Relaxed surfaces of RhGeP (Pmn21)

Miller indices refer to the conventional cell with roughly a = 2.9 Å, b = 5.3 Å, c = 6.0 Å. A slab's termination, or an adsorbate's site, needn't be the most stable one. Unless it was free, the lattice is the bulk crystal's, which may come from another functional.

A (110) slab (6 Ge, 6 P and 6 Rh atoms), relaxed in RPBE:
18
Lattice="6.1403 0 0 0 6.2226 0 0 0 20.3463" pbc="T T F"
P 3.948 3.207 7.17
Ge 5.381 0.061 7.418
Rh 6.094 2.433 7.672
Rh 3.13 5.327 7.71
P 0.883 4.584 7.814
Ge 2.331 1.554 7.852
P 4.029 4.765 9.698
Ge 5.494 1.633 9.889
Rh 0.112 4.122 10.01
Rh 3.182 0.614 10.336
Ge 2.424 3.102 10.457
P 0.959 6.192 10.648
P 3.953 0.152 12.532
Ge 5.401 3.181 12.494
Rh 0.06 5.631 12.636
Rh 3.024 2.303 12.675
Ge 2.311 4.674 12.928
P 0.878 1.528 13.176

A (110) slab with H added as an adsorbate (6 Ge, 1 H, 6 P and 6 Rh atoms), relaxed in RPBE with the first 9 atoms held:
19
Lattice="6.1403 0 0 0 6.2226 0 0 0 20.3463" pbc="T T F"
P 3.948 3.207 5.92
Ge 5.381 0.061 6.168
Rh 6.094 2.433 6.422
Rh 3.13 5.327 6.46
Ge 2.331 1.554 6.602
P 0.883 4.584 6.564
P 4.029 4.765 8.448
Ge 5.494 1.633 8.639
Rh 0.112 4.122 8.76
Rh 3.178 0.614 9.072
Ge 2.425 3.108 9.21
P 0.968 6.189 9.373
Ge 5.366 3.267 11.183
P 3.944 0.227 11.3
Rh 3.051 2.388 11.435
Rh 0.056 5.697 11.362
Ge 2.315 4.75 11.683
P 0.847 1.643 12.048
H 0.55 1.772 13.445

A (110) slab with H added as an adsorbate (6 Ge, 1 H, 6 P and 6 Rh atoms), relaxed in RPBE with the first 9 atoms held:
19
Lattice="6.1403 0 0 0 6.2226 0 0 0 20.3463" pbc="T T F"
P 3.948 3.207 5.92
Ge 5.381 0.061 6.168
Rh 6.094 2.433 6.422
Rh 3.13 5.327 6.46
Ge 2.331 1.554 6.602
P 0.883 4.584 6.564
P 4.029 4.765 8.448
Ge 5.494 1.633 8.639
Rh 0.112 4.122 8.76
Rh 3.178 0.639 9.069
Ge 2.426 3.108 9.184
P 0.964 6.203 9.375
P 3.997 0.127 11.299
Ge 5.451 3.146 11.261
Rh 0.098 5.59 11.364
Rh 3.08 2.25 11.473
Ge 2.35 4.631 11.619
P 0.896 1.464 11.917
H 3.348 2.644 13.006

A (110) slab with S added as an adsorbate (6 Ge, 6 P, 6 Rh and 1 S atoms), relaxed in RPBE with the first 9 atoms held:
19
Lattice="6.1403 0 0 0 6.2226 0 0 0 20.3463" pbc="T T F"
P 3.948 3.207 5.92
Ge 5.381 0.061 6.168
Rh 6.094 2.433 6.422
Rh 3.13 5.327 6.46
Ge 2.331 1.554 6.602
P 0.883 4.584 6.564
P 4.029 4.765 8.448
Ge 5.494 1.633 8.639
Rh 0.112 4.122 8.76
Rh 3.175 0.631 9.009
Ge 2.439 3.089 9.173
P 0.953 6.203 9.372
P 3.917 0.029 11.182
Ge 5.332 3.179 11.302
Rh 3.059 2.208 11.392
Rh 0.054 5.486 11.357
Ge 2.314 4.535 11.697
P 0.883 1.494 11.914
S 0.494 0.268 13.536
